Relaxed structures: P63/mmc BN(0001) on P-3m1 Ho2O2Se(0001)

7 cells of BN(0001) on 3 of Ho2O2Se(0001), with [5-4-10] along [1-100]; the film is strained by −0.9% and −0.9% in the plane and −0.2% along its normal. The learned potential PET-MAD placed the film on the substrate, for up to three pairs of terminations. DFT then relaxed up to 6 Å on each side of the interface, with the rest of the substrate held and the rest of the film rigid, and the same atoms of each slab alone.

The interface (42 B, 18 Ho, 42 N, 18 O and 9 Se atoms), relaxed in r2SCAN+rVV10:
129
Lattice="0 6.5639 0 -5.6845 -3.282 0 0 0 51.84" pbc="T T F"
O -1.895 -1.094 6.75
O -3.79 2.188 6.75
O 0 2.188 6.75
Ho -3.791 -2.189 7.326
Ho -1.896 1.093 7.326
Ho -0.001 4.375 7.326
Se -3.79 0.002 9.325
Se -0.001 0.002 9.325
Se -1.895 3.284 9.325
Ho -1.899 -1.095 11.325
Ho -3.794 2.187 11.325
Ho -0.004 2.187 11.325
O -3.79 -2.188 11.907
O -1.895 1.094 11.907
O 0 4.376 11.907
O -1.895 -1.094 13.598
O -3.79 2.188 13.598
O 0 2.188 13.598
Ho -3.79 -2.188 14.16
Ho -1.895 1.094 14.16
Ho 0 4.376 14.16
Se -3.79 0 16.125
Se 0 0 16.125
Se -1.895 3.282 16.125
Ho -1.895 -1.094 18.089
Ho -3.79 2.188 18.089
Ho 0 2.188 18.089
O -3.79 -2.188 18.651
O -1.895 1.094 18.651
O 0 4.376 18.651
O -1.895 -1.094 20.342
O -3.79 2.188 20.342
O 0 2.188 20.342
Ho -3.79 -2.188 20.905
Ho -1.895 1.094 20.905
Ho 0 4.376 20.905
Se -3.788 0 22.877
Se -0.002 -0.002 22.877
Se -1.896 3.284 22.877
Ho -5.683 -1.094 24.837
Ho -3.791 2.187 24.843
Ho -1.897 -1.092 24.854
O -3.793 -2.19 25.405
O -1.894 1.097 25.41
O 0 4.375 25.412
N -2.245 -0.818 28.4
B -3.602 -0.348 28.432
N -3.87 1.059 28.439
N -5.494 2.935 28.438
N -4.685 -1.284 28.47
B -1.163 0.125 28.46
B -5.228 1.526 28.456
B -2.784 1.994 28.501
B -0.354 2.466 28.544
N -3.058 3.4 28.491
B -4.411 3.872 28.451
N -0.624 3.872 28.543
B -1.975 4.337 28.485
N -1.433 1.526 28.559
B -4.703 -1.298 31.789
B -2.267 -0.829 31.79
N -3.62 -0.36 31.787
N -1.184 0.109 31.789
B -3.891 1.047 31.79
N -5.244 1.515 31.791
B -1.455 1.515 31.789
N -2.808 1.984 31.79
N -0.372 2.453 31.791
B -5.515 2.922 31.79
B -3.079 3.391 31.789
N -4.432 3.86 31.789
B -0.643 3.86 31.789
N -1.996 4.329 31.789
N -4.7 -1.294 35.098
N -2.264 -0.825 35.098
B -3.618 -0.356 35.098
B -1.181 0.113 35.098
N -3.888 1.05 35.098
B -5.242 1.519 35.098
N -1.452 1.519 35.098
B -2.805 1.988 35.098
B -0.369 2.457 35.098
N -5.512 2.926 35.098
N -3.076 3.395 35.098
B -4.43 3.864 35.098
N -0.64 3.864 35.098
B -1.993 4.332 35.098
B -4.7 -1.294 38.326
B -2.264 -0.825 38.326
N -3.618 -0.356 38.326
N -1.181 0.113 38.326
B -3.888 1.05 38.326
N -5.242 1.519 38.326
B -1.452 1.519 38.326
N -2.805 1.988 38.326
N -0.369 2.457 38.326
B -5.512 2.926 38.326
B -3.076 3.395 38.326
N -4.43 3.864 38.326
B -0.64 3.864 38.326
N -1.993 4.332 38.326
N -4.696 -1.294 41.658
N -2.259 -0.825 41.658
B -3.613 -0.356 41.657
B -1.176 0.112 41.657
N -3.883 1.05 41.658
B -5.237 1.519 41.657
N -1.447 1.519 41.658
B -2.801 1.988 41.657
B -0.364 2.457 41.657
N -5.508 2.926 41.658
N -3.071 3.395 41.658
B -4.425 3.863 41.657
N -0.635 3.864 41.658
B -1.988 4.332 41.657
B -4.702 -1.308 44.982
B -2.265 -0.839 44.982
N -3.619 -0.37 44.98
N -1.182 0.099 44.98
B -3.89 1.037 44.982
N -5.243 1.506 44.98
B -1.453 1.505 44.982
N -2.807 1.974 44.98
N -0.37 2.443 44.98
B -5.514 2.912 44.982
B -3.077 3.381 44.982
N -4.431 3.85 44.98
B -0.641 3.85 44.982
N -1.995 4.319 44.98

The strained slab of P63/mmc BN(0001) alone (42 B and 42 N atoms), relaxed in r2SCAN+rVV10:
84
Lattice="0 6.5639 0 -5.6845 -3.282 0 0 0 30.24" pbc="T T F"
N -4.701 -1.298 6.854
N -2.265 -0.83 6.854
B -3.618 -0.361 6.853
B -1.182 0.108 6.854
N -3.889 1.045 6.854
B -5.242 1.514 6.853
N -1.453 1.514 6.854
B -2.807 1.983 6.854
B -0.37 2.452 6.854
N -5.513 2.921 6.854
N -3.077 3.39 6.854
B -4.431 3.859 6.854
N -0.641 3.859 6.854
B -1.994 4.327 6.854
B -4.718 -1.314 10.17
B -2.282 -0.844 10.17
N -3.636 -0.376 10.17
N -1.199 0.093 10.17
B -3.906 1.031 10.17
N -5.26 1.5 10.17
B -1.47 1.5 10.17
N -2.824 1.969 10.17
N -0.387 2.438 10.17
B -5.53 2.906 10.17
B -3.094 3.375 10.17
N -4.448 3.844 10.17
B -0.658 3.844 10.17
N -2.011 4.313 10.17
N -4.714 -1.305 13.503
N -2.278 -0.836 13.503
B -3.631 -0.367 13.503
B -1.195 0.101 13.503
N -3.902 1.039 13.503
B -5.255 1.508 13.503
N -1.466 1.508 13.503
B -2.819 1.977 13.503
B -0.383 2.446 13.503
N -5.526 2.915 13.503
N -3.09 3.383 13.503
B -4.443 3.852 13.503
N -0.654 3.852 13.503
B -2.007 4.321 13.503
B -4.714 -1.305 16.731
B -2.278 -0.836 16.731
N -3.631 -0.367 16.731
N -1.195 0.101 16.731
B -3.902 1.039 16.731
N -5.255 1.508 16.731
B -1.466 1.508 16.731
N -2.819 1.977 16.731
N -0.383 2.446 16.731
B -5.526 2.915 16.731
B -3.09 3.383 16.731
N -4.443 3.852 16.731
B -0.654 3.852 16.731
N -2.007 4.321 16.731
N -4.709 -1.305 20.064
N -2.273 -0.836 20.064
B -3.626 -0.368 20.062
B -1.19 0.101 20.062
N -3.897 1.039 20.064
B -5.251 1.508 20.062
N -1.461 1.508 20.064
B -2.814 1.977 20.062
B -0.378 2.445 20.062
N -5.521 2.915 20.064
N -3.085 3.383 20.064
B -4.439 3.852 20.062
N -0.649 3.852 20.064
B -2.002 4.321 20.062
B -4.715 -1.319 23.387
B -2.279 -0.85 23.387
N -3.632 -0.381 23.385
N -1.196 0.088 23.385
B -3.903 1.025 23.387
N -5.257 1.494 23.385
B -1.467 1.494 23.387
N -2.82 1.963 23.385
N -0.384 2.432 23.385
B -5.527 2.901 23.387
B -3.091 3.37 23.387
N -4.445 3.838 23.385
B -0.655 3.838 23.387
N -2.008 4.307 23.385
